Relaxed structures from a DFT study of these cases:
- an inhibitor layer of butyl(dimethylamino)dimethylsilane (bound by SiMe2(nBu)(NMe2) → SiC8H20N* + ½ H2) on bare TiN(100)
- a full inhibitor layer of butyl(dimethylamino)dimethylsilane (bound by SiMe2(nBu)(NMe2) → SiC8H20N* + ½ H2) on bare TiN(100)

They can include metastable forms and reference structures, such as a clean host or a free molecule. Learned potentials proposed many of the starting structures, and made any amorphous part.

A slab (C16H40N82Si2Ti80), relaxed in r2SCAN+rVV10 with the first 80 atoms held:
220
Lattice="13.3585 0 0 0 13.3585 0 0 0 27.5" pbc="T T F"
N 0 0 6
N 6.679 0 6
Ti 4.676 0.668 6
Ti 11.355 0.668 6
N 2.672 1.336 6
N 9.351 1.336 6
Ti 0.668 2.004 6
Ti 7.347 2.004 6
N 5.343 2.672 6
N 12.023 2.672 6
Ti 3.34 3.34 6
Ti 10.019 3.34 6
N 1.336 4.008 6
N 8.015 4.008 6
Ti 6.011 4.676 6
Ti 12.691 4.676 6
N 4.008 5.343 6
N 10.687 5.343 6
Ti 2.004 6.011 6
Ti 8.683 6.011 6
N 0 6.679 6
N 6.679 6.679 6
Ti 4.676 7.347 6
Ti 11.355 7.347 6
N 2.672 8.015 6
N 9.351 8.015 6
Ti 0.668 8.683 6
Ti 7.347 8.683 6
N 5.343 9.351 6
N 12.023 9.351 6
Ti 3.34 10.019 6
Ti 10.019 10.019 6
N 1.336 10.687 6
N 8.015 10.687 6
Ti 6.011 11.355 6
Ti 12.691 11.355 6
N 4.008 12.023 6
N 10.687 12.023 6
Ti 2.004 12.691 6
Ti 8.683 12.691 6
Ti 0 0 8.112
Ti 6.679 0 8.112
N 4.676 0.668 8.112
N 11.355 0.668 8.112
Ti 2.672 1.336 8.112
Ti 9.351 1.336 8.112
N 0.668 2.004 8.112
N 7.347 2.004 8.112
Ti 5.343 2.672 8.112
Ti 12.023 2.672 8.112
N 3.34 3.34 8.112
N 10.019 3.34 8.112
Ti 1.336 4.008 8.112
Ti 8.015 4.008 8.112
N 6.011 4.676 8.112
N 12.691 4.676 8.112
Ti 4.008 5.343 8.112
Ti 10.687 5.343 8.112
N 2.004 6.011 8.112
N 8.683 6.011 8.112
Ti 0 6.679 8.112
Ti 6.679 6.679 8.112
N 4.676 7.347 8.112
N 11.355 7.347 8.112
Ti 2.672 8.015 8.112
Ti 9.351 8.015 8.112
N 0.668 8.683 8.112
N 7.347 8.683 8.112
Ti 5.343 9.351 8.112
Ti 12.023 9.351 8.112
N 3.34 10.019 8.112
N 10.019 10.019 8.112
Ti 1.336 10.687 8.112
Ti 8.015 10.687 8.112
N 6.011 11.355 8.112
N 12.691 11.355 8.112
Ti 4.008 12.023 8.112
Ti 10.687 12.023 8.112
N 2.004 12.691 8.112
N 8.683 12.691 8.112
N 13.351 -0.001 10.24
Ti 4.676 0.674 10.212
Ti 11.324 0.662 10.243
N 2.669 1.333 10.238
Ti 0.661 1.999 10.221
Ti 7.374 2 10.219
N 5.349 2.674 10.239
N 12.022 2.666 10.233
Ti 3.334 3.338 10.219
Ti 10.019 3.309 10.23
N 1.336 4.012 10.238
N 8.018 4.007 10.24
Ti 6.008 4.682 10.223
Ti 12.691 4.673 10.223
N 10.687 5.337 10.241
N 4.008 5.351 10.24
Ti 2.014 6.031 10.235
Ti 8.683 6.009 10.222
N 0.004 6.681 10.238
N 6.675 6.678 10.233
Ti 11.361 7.35 10.22
Ti 4.673 7.38 10.243
N 9.347 8.018 10.239
Ti 0.687 8.684 10.226
Ti 7.319 8.68 10.232
N 12.025 9.354 10.237
Ti 3.363 9.992 10.233
Ti 10.016 10.035 10.226
N 1.338 10.688 10.236
N 8.014 10.691 10.237
Ti 6.007 11.327 10.224
Ti 12.668 11.365 10.237
N 4.01 12.019 10.238
Ti 2.005 12.685 10.224
Ti 8.709 12.713 10.234
N 6.682 13.353 10.24
N 9.351 1.336 10.251
N 2.674 8.016 10.258
N 5.346 9.351 10.252
N 10.683 12.023 10.257
Ti 0.006 -0.001 12.231
Ti 6.676 0.01 12.22
Ti 2.674 1.335 12.229
Ti 5.337 2.673 12.225
Ti 12.028 2.678 12.242
Ti 1.337 4.006 12.226
Ti 8.019 4.003 12.23
Ti 4.008 5.337 12.229
Ti 10.691 5.348 12.229
Ti 0.001 6.673 12.23
Ti 6.686 6.674 12.244
Ti 9.358 8.003 12.222
Ti 12.021 9.351 12.224
Ti 1.333 10.694 12.225
Ti 8.006 10.679 12.228
Ti 4.012 12.029 12.225
N 3.334 10.036 12.349
N 8.665 12.685 12.348
N 4.677 0.67 12.385
N 11.362 0.67 12.362
N 0.674 2.002 12.37
N 7.333 2.009 12.355
N 3.34 3.339 12.391
N 10.022 3.351 12.366
N 6.01 4.668 12.372
N 12.695 4.677 12.385
N 2.004 6.004 12.383
N 8.688 6.006 12.381
N 4.679 7.339 12.363
N 11.356 7.346 12.394
Ti 2.672 8.024 12.359
N 0.657 8.682 12.359
N 7.362 8.679 12.368
N 10.019 10.005 12.356
N 6.016 11.372 12.358
N 12.696 11.352 12.388
Ti 10.676 12.021 12.36
N 2.007 12.692 12.395
Ti 9.35 1.331 12.465
Ti 5.338 9.353 12.464
H 6.675 7.099 14.432
H 11.671 2.661 14.459
H 0.955 9.591 14.607
H 9.074 10.305 14.605
H 12.802 0.316 14.66
C 9.287 1.289 14.68
H 4.372 5.894 14.678
C 5.296 9.43 14.682
N 2.565 8.234 14.781
H 2.564 10.352 14.796
H 8.332 11.922 14.792
N 10.452 11.901 14.779
H 0.029 2.615 14.912
H 6.697 5.38 14.892
H 0.699 7.251 14.863
H 11.418 10.028 14.859
H 8.262 1.022 14.971
H 9.434 2.325 15.013
H 6.334 9.301 15.017
H 5.013 10.453 14.966
H 2.1 6.188 15.069
C 1.926 9.525 15.114
C 9.153 11.276 15.11
H 12.492 11.421 15.075
C 12.38 2.351 15.249
C 6.404 6.381 15.228
H 11.518 4.993 15.35
C 1.698 7.17 15.314
H 8.948 7.547 15.307
C 11.507 11.024 15.314
Si 10.482 0.207 15.533
C 12.266 0.84 15.464
C 4.894 6.45 15.469
Si 4.229 8.222 15.536
H 9.065 5.826 15.66
H 13.201 4.922 15.856
C 8.746 6.788 16.072
C 12.179 4.69 16.168
H 1.741 9.619 16.191
H 9.054 11.091 16.186
H 12.791 0.565 16.387
H 4.649 5.926 16.401
C 7.265 6.768 16.426
H 1.568 7.251 16.401
H 11.419 10.891 16.4
C 12.028 3.204 16.465
H 11.002 2.992 16.782
H 6.963 7.754 16.795
H 9.371 7.012 16.938
H 11.94 5.306 17.037
H 7.08 6.06 17.241
H 12.677 2.919 17.3
C 3.969 8.612 17.365
C 10.092 13.313 17.363
H 3.696 9.655 17.534
H 9.046 13.05 17.533
H 10.27 0.901 17.883
H 3.22 7.979 17.852
H 4.915 8.443 17.888
H 10.718 12.56 17.851
